Relaxed surfaces of Ge5Cu5Li16Te3 (R3m)

Miller indices refer to the conventional cell with roughly a = 4.3 Å, c = 86.7 Å. A slab's termination, or an adsorbate's site, needn't be the most stable one. Unless it was free, the lattice is the bulk crystal's, which may come from another functional.

A (0001) slab (5 Cu, 5 Ge, 16 Li and 3 Te atoms), relaxed in r2SCAN with the first 21 atoms held:
29
Lattice="4.2668 0 0 -2.1334 3.6951 0 0 0 41.645" pbc="T T F"
Ge 0 2.463 12.078
Cu 0 0 12.617
Li 2.133 1.232 13.573
Li 0 2.463 14.595
Ge 0 0 15.358
Cu 2.133 1.232 16.181
Li 0 2.463 17.11
Li 0 0 17.972
Ge 2.133 1.232 18.715
Cu 0 2.463 19.65
Li 0 0 20.539
Li 2.133 1.232 21.276
Ge 0 2.463 22.158
Cu 0 0 23.099
Li 2.133 1.232 23.789
Li 0 2.463 24.717
Ge 0 0 25.705
Cu 2.133 1.232 26.246
Li 0 2.463 27.252
Li 0 0 28.399
Te 2.133 1.232 29.491
Li 0 0 7.256
Te 2.133 1.232 8.117
Li 0 2.463 9.236
Li 2.133 1.232 10.899
Li 0 2.463 30.618
Li 2.133 1.232 32.359
Te 0 2.463 33.453
Li 0 0 34.319

A (0001) slab (5 Cu, 5 Ge, 16 Li and 3 Te atoms), relaxed in r2SCAN with the first 19 atoms held:
29
Lattice="4.2668 0 0 -2.1334 3.6951 0 0 0 42.2847" pbc="T T F"
Te 0 2.463 12.153
Li 0 0 13.246
Li 0 2.463 15.032
Te 0 0 16.037
Li 2.133 1.232 17.167
Li 0 0 18.837
Ge 2.133 1.232 19.981
Cu 0 2.463 20.519
Li 0 0 21.475
Li 2.133 1.232 22.497
Ge 0 2.463 23.261
Cu 0 0 24.083
Li 2.133 1.232 25.012
Li 0 2.463 25.874
Ge 0 0 26.617
Cu 2.133 1.232 27.552
Li 0 2.463 28.442
Li 0 0 29.178
Ge 2.133 1.232 30.06
Li 0 0 7.381
Te 2.133 1.232 8.25
Li 0 2.463 9.34
Li 2.133 1.232 11.1
Cu 0 2.463 30.988
Li 0 0 31.638
Li 2.133 1.232 32.637
Ge 0 2.463 33.756
Cu 0 0 34.076
Li 2.133 1.232 35.203
